Relaxed structures: F-43m ScNiSb(100) on I-42m Cu2HgSiTe4(001)

2 cells of ScNiSb(100) on 1 of Cu2HgSiTe4(001), with [001] along [100]; the film is strained by +0.9% and +0.9% in the plane and −0.4% along its normal. The learned potential PET-MAD placed the film on the substrate, for up to three pairs of terminations. DFT then relaxed up to 6 Å on each side of the interface, with the rest of the substrate held and the rest of the film rigid, and the same atoms of each slab alone.

The interface (8 Cu, 4 Hg, 16 Ni, 16 Sb, 16 Sc, 4 Si and 16 Te atoms), relaxed in r2SCAN+rVV10:
80
Lattice="6.1213 0 0 0 6.1213 0 0 0 60.48" pbc="T T F"
Cu 3.059 0.046 7.2
Te 4.968 1.529 7.228
Te 1.196 4.625 7.228
Hg 3.053 3.045 8.725
Si 6.12 6.12 8.891
Te 4.687 4.707 10.444
Te 1.426 1.411 10.451
Cu 3.061 0 11.796
Cu 0 3.061 11.796
Te 4.463 1.659 13.147
Te 1.659 4.463 13.147
Hg 0 0 14.745
Si 3.061 3.061 14.745
Te 1.659 1.659 16.343
Te 4.463 4.463 16.343
Cu 3.061 0 17.693
Cu 0 3.061 17.693
Te 4.719 1.402 19.044
Te 1.402 4.719 19.044
Si 0 0 20.641
Hg 3.061 3.061 20.641
Te 1.402 1.402 22.239
Te 4.719 4.719 22.239
Cu 3.061 0 23.59
Cu 0 3.061 23.59
Te 4.428 1.696 24.933
Te 1.698 4.418 24.934
Hg 6.117 6.112 26.336
Si 3.059 3.051 26.629
Te 1.635 1.488 28.117
Te 4.489 4.604 28.119
Cu 0 3.044 29.457
Ni 3.061 6.105 29.615
Sb 4.6 1.49 31.004
Sb 1.521 4.597 31.004
Sc 1.558 1.512 31.094
Sc 4.563 4.574 31.095
Ni 3.061 3.042 32.564
Ni 0 6.103 32.568
Sc 4.59 1.512 34.05
Sc 1.532 4.572 34.05
Sb 1.529 1.511 34.079
Sb 4.593 4.573 34.079
Ni 0 3.042 35.57
Ni 3.061 6.103 35.57
Sc 1.531 1.512 37.081
Sb 4.591 1.512 37.081
Sb 1.531 4.572 37.081
Sc 4.591 4.572 37.081
Ni 3.061 3.042 38.592
Ni 0 6.103 38.592
Sb 1.531 1.512 40.103
Sc 4.591 1.512 40.103
Sc 1.531 4.572 40.103
Sb 4.591 4.572 40.103
Ni 0 3.042 41.613
Ni 3.061 6.103 41.613
Sc 1.531 1.512 43.124
Sb 4.591 1.512 43.124
Sb 1.531 4.572 43.124
Sc 4.591 4.572 43.124
Ni 3.061 3.042 44.635
Ni 0 6.103 44.635
Sb 1.531 1.512 46.145
Sc 4.591 1.512 46.145
Sc 1.531 4.572 46.145
Sb 4.591 4.572 46.145
Ni 0 3.042 47.656
Ni 3.061 6.103 47.656
Sb 4.593 1.508 49.132
Sb 1.535 4.575 49.131
Sc 1.534 1.515 49.164
Sc 4.595 4.572 49.165
Ni 3.067 3.044 50.625
Ni 0.006 6.105 50.626
Sc 4.587 1.502 52.101
Sc 1.55 4.583 52.097
Sb 1.583 1.466 52.233
Sb 4.551 4.622 52.233
Ni 0.002 3.044 53.307

The strained slab of F-43m ScNiSb(100) alone (16 Ni, 16 Sb and 16 Sc atoms), relaxed in r2SCAN+rVV10:
48
Lattice="6.1213 0 0 0 6.1213 0 0 0 38.4" pbc="T T F"
Ni 3.063 6.095 7.525
Sb 4.637 1.554 8.573
Sb 1.484 4.522 8.573
Sc 1.514 1.525 8.701
Sc 4.606 4.553 8.7
Ni 3.061 3.038 10.18
Ni 0.002 6.099 10.18
Sc 4.587 1.502 11.638
Sc 1.539 4.575 11.638
Sb 1.53 1.511 11.67
Sb 4.596 4.565 11.67
Ni 0.004 3.038 13.159
Ni 3.064 6.099 13.159
Sc 1.534 1.508 14.67
Sb 4.595 1.508 14.67
Sb 1.534 4.568 14.67
Sc 4.595 4.568 14.67
Ni 3.064 3.038 16.181
Ni 0.004 6.099 16.181
Sb 1.534 1.508 17.692
Sc 4.595 1.508 17.692
Sc 1.534 4.568 17.692
Sb 4.595 4.568 17.692
Ni 0.004 3.038 19.202
Ni 3.064 6.099 19.202
Sc 1.534 1.508 20.713
Sb 4.595 1.508 20.713
Sb 1.534 4.568 20.713
Sc 4.595 4.568 20.713
Ni 3.064 3.038 22.224
Ni 0.004 6.099 22.224
Sb 1.534 1.508 23.734
Sc 4.595 1.508 23.734
Sc 1.534 4.568 23.734
Sb 4.595 4.568 23.734
Ni 0.004 3.038 25.245
Ni 3.064 6.099 25.245
Sb 4.596 1.504 26.721
Sb 1.538 4.571 26.72
Sc 1.538 1.511 26.753
Sc 4.598 4.568 26.754
Ni 3.07 3.04 28.214
Ni 0.009 6.101 28.215
Sc 4.59 1.498 29.689
Sc 1.553 4.579 29.686
Sb 1.586 1.462 29.822
Sb 4.555 4.618 29.822
Ni 0.005 3.04 30.896
